Relaxed surfaces of SnO2 (Pbcn)

Miller indices refer to the conventional cell with roughly a = 4.7 Å, b = 5.7 Å, c = 5.2 Å. A slab's termination, or an adsorbate's site, needn't be the most stable one. Unless it was free, the lattice is the bulk crystal's, which may come from another functional.

A (110) slab (24 O and 12 Sn atoms), relaxed in r2SCAN+rVV10:
36
Lattice="5.2267 0 0 0 7.4219 0 0 0 24.0216" pbc="T T F"
O 0.297 3.152 7.153
O 2.316 6.863 7.153
O 4.834 0.367 7.845
O 3.006 4.078 7.845
Sn 4 2.218 7.934
Sn 3.84 5.929 7.934
O 2.226 1.775 8.768
O 0.387 5.486 8.768
Sn 1.278 3.653 8.872
Sn 1.335 7.364 8.872
O 4.844 2.721 9.711
O 2.996 6.432 9.711
O 0.421 0.163 10.727
O 2.193 3.874 10.727
O 3.029 1.168 11.542
Sn 3.908 2.989 11.479
O 4.811 4.879 11.542
Sn 3.932 6.7 11.479
Sn 1.294 0.722 12.543
O 0.416 2.542 12.48
Sn 1.319 4.433 12.543
O 2.197 6.253 12.48
O 3.034 3.548 13.294
O 4.806 7.259 13.294
O 2.23 0.99 14.31
O 0.383 4.701 14.31
Sn 3.891 0.058 15.149
Sn 3.949 3.769 15.149
O 4.84 1.936 15.254
O 3 5.647 15.254
Sn 1.386 1.493 16.087
Sn 1.227 5.204 16.087
O 2.221 3.344 16.177
O 0.393 7.055 16.177
O 2.911 0.559 16.869
O 4.929 4.269 16.869

A (111) slab (32 O and 16 Sn atoms), relaxed in r2SCAN+rVV10:
48
Lattice="7.0428 0 0 3.164 6.7137 0 0 0 25.7295" pbc="T T F"
O 3.318 6.24 7.187
O 7.478 5.937 7.439
O 5.338 3.877 7.565
O 2.211 3.478 8.065
Sn 7.205 4.116 8.146
Sn 5.712 0.455 8.158
O 7.178 1.978 8.321
Sn 3.838 4.804 8.463
Sn 2.092 1.509 8.717
O 4.161 1.572 8.986
O 5.183 6.305 9.282
O 9.445 5.96 9.681
O 7.111 4.314 10.162
O 4.329 4.09 10.408
O 2.118 2.123 10.653
Sn 4.154 2.188 11.063
Sn 5.694 5.53 11.116
O 6.155 1.706 11.173
O 4.057 0.132 11.474
Sn 9.229 6.354 11.625
Sn 7.628 3.026 11.656
O 4.196 6.457 12.107
O 9.043 4.447 12.277
O 6.236 4.237 12.647
O 3.971 2.477 13.083
O 1.164 2.267 13.453
O 6.011 0.257 13.622
Sn 0.978 0.36 14.105
Sn 2.579 3.688 14.073
O 6.149 6.582 14.256
Sn 4.513 1.184 14.614
O 4.052 5.007 14.557
Sn 6.052 4.526 14.667
O 8.089 4.591 15.076
O 5.878 2.624 15.322
O 3.096 2.4 15.568
O 0.761 0.754 16.049
O 5.024 0.409 16.448
O 6.046 5.141 16.744
Sn 8.115 5.204 17.013
Sn 6.369 1.909 17.267
O 3.029 4.736 17.408
Sn 3.002 2.597 17.584
Sn 4.495 6.258 17.572
O 7.996 3.236 17.665
O 4.869 2.837 18.165
O 2.728 0.777 18.29
O 6.889 0.474 18.543

A (021) slab (40 O and 20 Sn atoms), relaxed in r2SCAN+rVV10:
60
Lattice="4.7205 0 0 0 11.9195 0 0 0 26.1596" pbc="T T F"
O 0.745 4.925 7.02
O 1.616 10.885 7.02
O 1.001 1.995 7.116
O 1.36 7.955 7.116
Sn 2.188 0.627 7.905
Sn 0.172 6.587 7.905
Sn 0.099 3.42 8.174
Sn 2.261 9.379 8.174
O 3.395 2.062 8.83
O 3.591 5.103 8.755
O 3.686 8.022 8.83
O 3.49 11.063 8.755
O 1.249 0.699 9.716
O 1.111 6.658 9.716
O 1.271 3.618 9.827
O 1.089 9.577 9.827
Sn 2.412 5.25 10.378
Sn 4.668 11.21 10.378
Sn 2.364 2.087 10.742
Sn 4.716 8.047 10.742
O 3.482 3.715 11.298
O 3.599 9.674 11.298
O 3.61 0.673 11.469
O 3.471 6.632 11.469
O 1.32 5.28 12.182
O 1.04 11.239 12.182
O 1.093 2.219 12.333
O 1.268 8.178 12.333
Sn 0.022 3.883 12.886
Sn 2.338 9.843 12.886
Sn 4.699 0.7 13.274
Sn 2.382 6.66 13.274
O 3.628 2.365 13.827
O 3.453 8.325 13.827
O 3.681 5.264 13.978
O 3.4 11.224 13.978
O 1.11 3.911 14.69
O 1.25 9.871 14.69
O 1.239 0.869 14.862
O 1.121 6.829 14.862
Sn 2.356 2.497 15.418
Sn 0.004 8.456 15.418
Sn 0.052 5.293 15.781
Sn 2.308 11.253 15.781
O 3.449 0.966 16.333
O 3.631 6.926 16.333
O 3.471 3.885 16.444
O 3.61 9.845 16.444
O 1.326 2.522 17.33
O 1.035 8.481 17.33
O 1.231 5.44 17.405
O 1.129 11.4 17.405
Sn 4.621 1.164 17.985
Sn 2.459 7.124 17.985
Sn 2.532 3.956 18.255
Sn 4.549 9.916 18.255
O 3.72 2.589 19.043
O 3.361 8.549 19.043
O 3.105 5.618 19.14
O 3.976 11.578 19.14

A (010) slab (16 O and 8 Sn atoms), relaxed in r2SCAN+rVV10:
24
Lattice="4.7205 0 0 0 5.2267 0 0 0 24.5129" pbc="T T F"
O 3.519 2.797 7.09
O 1.202 5.043 7.09
Sn 2.36 1.307 7.674
Sn 0 3.92 8.345
O 3.628 0.339 8.839
O 1.093 2.274 8.839
O 3.63 3.006 9.984
O 1.091 4.834 9.984
Sn 0 1.307 10.383
Sn 2.36 3.92 11.279
O 3.446 0.405 11.663
O 1.274 2.208 11.663
O 3.446 3.019 12.85
O 1.274 4.821 12.85
Sn 2.36 1.307 13.234
Sn 0 3.92 14.13
O 3.63 0.393 14.528
O 1.091 2.22 14.528
O 3.628 2.952 15.674
O 1.093 4.888 15.674
Sn 0 1.307 16.168
Sn 2.36 3.92 16.839
O 3.519 0.183 17.422
O 1.202 2.43 17.422

A (110) slab (40 O and 20 Sn atoms), relaxed in r2SCAN+rVV10 with the first 24 atoms held:
60
Lattice="5.2267 0 0 0 7.4219 0 0 0 31.307" pbc="T T F"
O 0.41 2.548 12.462
O 2.203 6.258 12.462
Sn 1.307 0.733 12.615
Sn 1.307 4.444 12.615
O 3.023 3.49 13.239
O 4.817 7.201 13.239
O 2.203 0.929 14.425
O 0.41 4.64 14.425
Sn 3.92 3.686 15.049
Sn 3.92 7.397 15.049
O 4.817 1.872 15.202
O 3.023 5.583 15.202
O 2.203 3.256 16.105
O 0.41 6.967 16.105
Sn 1.307 1.442 16.258
Sn 1.307 5.153 16.258
O 3.023 0.488 16.882
O 4.817 4.199 16.882
O 0.41 1.638 18.068
O 2.203 5.349 18.068
Sn 3.92 0.684 18.692
Sn 3.92 4.395 18.692
O 3.023 2.581 18.845
O 4.817 6.292 18.845
O 0.309 3.189 7.147
O 2.304 6.9 7.147
O 4.835 0.399 7.829
O 3.005 4.11 7.829
Sn 4.001 2.251 7.906
Sn 3.839 5.962 7.906
O 2.238 1.807 8.77
O 0.376 5.518 8.77
Sn 1.284 3.689 8.879
Sn 1.33 7.4 8.879
O 4.845 2.737 9.686
O 2.995 6.448 9.686
O 0.434 0.19 10.737
O 2.179 3.901 10.737
Sn 3.902 2.991 11.433
Sn 3.938 6.702 11.433
O 3.029 1.166 11.577
O 4.811 4.877 11.577
O 2.197 0.251 19.73
O 0.416 3.962 19.73
Sn 1.289 2.137 19.874
Sn 1.325 5.848 19.874
O 4.793 1.227 20.57
O 3.047 4.938 20.57
O 2.232 2.391 21.621
O 0.382 6.102 21.621
Sn 3.897 1.439 22.428
Sn 3.943 5.15 22.428
O 4.851 3.321 22.536
O 2.989 7.032 22.536
Sn 1.387 2.877 23.401
Sn 1.226 6.588 23.401
O 0.392 1.018 23.478
O 2.221 4.729 23.478
O 2.922 1.939 24.16
O 4.918 5.65 24.16
